Relaxed crystal structures

Th3Pt3Sb4 (I-43d), relaxed in r2SCAN+rVV10:
{"group": "I-43d", "cell": {"a": 9.893}, "sites": [["Th", "12a", 0.375, 0, 0.25], ["Pt", "12b", 0.875, 0, 0.25], ["Sb", "16c", 0.0854, 0.0854, 0.0854]]}

Tl2Au2ThTe4 (C2/m), relaxed in r2SCAN+rVV10:
{"group": "C2/m", "cell": {"a": 15.958, "b": 4.453, "c": 10.05, "beta": 130.11}, "sites": [["Th", "2a", 0, 0, 0], ["Tl", "4i", 0.3691, 0, 0.4282], ["Au", "4i", 0.6629, 0, -0.0043], ["Te", "4i", 0.0815, 0, 0.7844], ["Te", "4i", 0.6668, 0, 0.2701]]}

ThTl2Po3 (C2/m), relaxed in r2SCAN+rVV10:
{"group": "C2/m", "cell": {"a": 8.197, "b": 14.039, "c": 8.509, "beta": 108.15}, "sites": [["Th", "4g", 0, 0.1685, 0], ["Tl", "2b", 0, 0.5, 0], ["Tl", "2c", 0, 0, 0.5], ["Tl", "4h", 0, 0.3425, 0.5], ["Po", "4i", 0.219, 0, 0.2219], ["Po", "8j", 0.2568, 0.3221, 0.2341]]}

ThCuTlPo3 (Cmcm), relaxed in r2SCAN+rVV10:
{"group": "Cmcm", "cell": {"a": 4.439, "b": 15.479, "c": 11.683}, "sites": [["Th", "4a", 0, 0, 0], ["Tl", "4c", 0, 0.7559, 0.25], ["Cu", "4c", 0, 0.4683, 0.25], ["Po", "4c", 0, 0.0774, 0.25], ["Po", "8f", 0, 0.3588, 0.066]]}

ThTl2PbPo4 (P2/m), relaxed in r2SCAN+rVV10:
{"group": "P2/m", "cell": {"a": 8.097, "b": 4.667, "c": 8.511, "beta": 108.08}, "sites": [["Th", "1a", 0, 0, 0], ["Pb", "1e", 0.5, 0.5, 0], ["Tl", "1f", 0, 0.5, 0.5], ["Tl", "1g", 0.5, 0, 0.5], ["Po", "2n", 0.2349, 0.5, 0.2273], ["Po", "2m", 0.7536, 0, 0.2291]]}

Tl2Au2ThTe4 (I-42d), relaxed in r2SCAN+rVV10:
{"group": "I-42d", "cell": {"a": 10.112, "c": 10.322}, "sites": [["Th", "4a", 0, 0, 0], ["Tl", "8d", 0.5936, 0.25, 0.125], ["Au", "8d", 0.1471, 0.25, 0.125], ["Te", "16e", 0.9397, 0.1743, 0.2952]]}

ThHgPo3 (Cmcm), relaxed in r2SCAN+rVV10:
{"group": "Cmcm", "cell": {"a": 4.489, "b": 15.67, "c": 9.891}, "sites": [["Hg", "4a", 0, 0, 0], ["Th", "4c", 0, 0.2512, 0.25], ["Po", "4c", 0, 0.909, 0.25], ["Po", "8f", 0, 0.6548, 0.4414]]}
